Relaxed crystal structures

LaRh3PtB (P6/mmm), relaxed in r2SCAN:
{"group": "P6/mmm", "cell": {"a": 5.444, "c": 7.421}, "sites": [["La", "1a", 0, 0, 0], ["La", "1b", 0, 0, 0.5], ["Rh", "6i", 0.5, 0, 0.3018], ["Pt", "2c", "1/3", "2/3", 0], ["B", "2d", "1/3", "2/3", 0.5]]}

LaRh2B2 (Fddd), relaxed in r2SCAN:
{"group": "Fddd", "origin": 2, "cell": {"a": 6.193, "b": 9.349, "c": 10.434}, "sites": [["La", "8a", 0.125, 0.125, 0.125], ["Rh", "16g", 0.125, 0.125, 0.4932], ["B", "16f", 0.125, 0.4483, 0.125]]}

RhPt5 (P4/mmm), relaxed in r2SCAN:
{"group": "P4/mmm", "cell": {"a": 2.765, "c": 11.838}, "sites": [["Rh", "1a", 0, 0, 0], ["Pt", "1d", 0.5, 0.5, 0.5], ["Pt", "2g", 0, 0, 0.331], ["Pt", "2h", 0.5, 0.5, 0.161]]}

Rh7Pt2 (P-31m), relaxed in r2SCAN:
{"group": "P-31m", "cell": {"a": 4.693, "c": 6.64}, "sites": [["Rh", "1a", 0, 0, 0], ["Rh", "6k", 0.3314, 0, 0.3381], ["Pt", "2c", "1/3", "2/3", 0]]}

LaPt6B2 (P6/mmm), relaxed in r2SCAN:
{"group": "P6/mmm", "cell": {"a": 5.634, "c": 5.527}, "sites": [["La", "1a", 0, 0, 0], ["Pt", "6i", 0.5, 0, 0.248], ["B", "2d", "1/3", "2/3", 0.5]]}

LaPt6B2 (R-3m), relaxed in r2SCAN:
{"group": "R-3m", "cell": {"a": 5.644, "c": 15.437}, "sites": [["La", "3a", 0, 0, 0], ["Pt", "18h", 0.5002, 0.4998, 0.093], ["B", "6c", 0, 0, 0.3326]]}

LaRhPt3B (P6/mmm), relaxed in r2SCAN:
{"group": "P6/mmm", "cell": {"a": 5.459, "c": 7.67}, "sites": [["La", "1a", 0, 0, 0], ["La", "1b", 0, 0, 0.5], ["Rh", "2c", "1/3", "2/3", 0], ["Pt", "6i", 0.5, 0, 0.2978], ["B", "2d", "1/3", "2/3", 0.5]]}

LaPdPt3B (P6/mmm), relaxed in r2SCAN:
{"group": "P6/mmm", "cell": {"a": 5.494, "c": 7.666}, "sites": [["La", "1a", 0, 0, 0], ["La", "1b", 0, 0, 0.5], ["Pd", "2c", "1/3", "2/3", 0], ["Pt", "6i", 0.5, 0, 0.3004], ["B", "2d", "1/3", "2/3", 0.5]]}

LaNiPt3B (P6/mmm), relaxed in r2SCAN:
{"group": "P6/mmm", "cell": {"a": 5.465, "c": 7.347}, "sites": [["La", "1a", 0, 0, 0], ["La", "1b", 0, 0, 0.5], ["Ni", "2c", "1/3", "2/3", 0], ["Pt", "6i", 0.5, 0, 0.287], ["B", "2d", "1/3", "2/3", 0.5]]}

RhPt5 (C2/m), relaxed in r2SCAN:
{"group": "C2/m", "cell": {"a": 4.806, "b": 8.321, "c": 4.814, "beta": 109.62}, "sites": [["Rh", "2a", 0, 0, 0], ["Pt", "4g", 0, 0.3337, 0], ["Pt", "2d", 0, 0.5, 0.5], ["Pt", "4h", 0, 0.1654, 0.5]]}

RhPt5 (P4/mmm), no spin, relaxed in r2SCAN:
{"group": "P4/mmm", "cell": {"a": 2.768, "c": 11.775}, "sites": [["Rh", "1a", 0, 0, 0], ["Pt", "1d", 0.5, 0.5, 0.5], ["Pt", "2g", 0, 0, 0.3299], ["Pt", "2h", 0.5, 0.5, 0.16]]}

RhPt5 (C2/m), no spin, relaxed in r2SCAN:
{"group": "C2/m", "cell": {"a": 4.801, "b": 8.317, "c": 4.793, "beta": 109.51}, "sites": [["Rh", "2a", 0, 0, 0], ["Pt", "4g", 0, 0.3332, 0], ["Pt", "2d", 0, 0.5, 0.5], ["Pt", "4h", 0, 0.1651, 0.5]]}
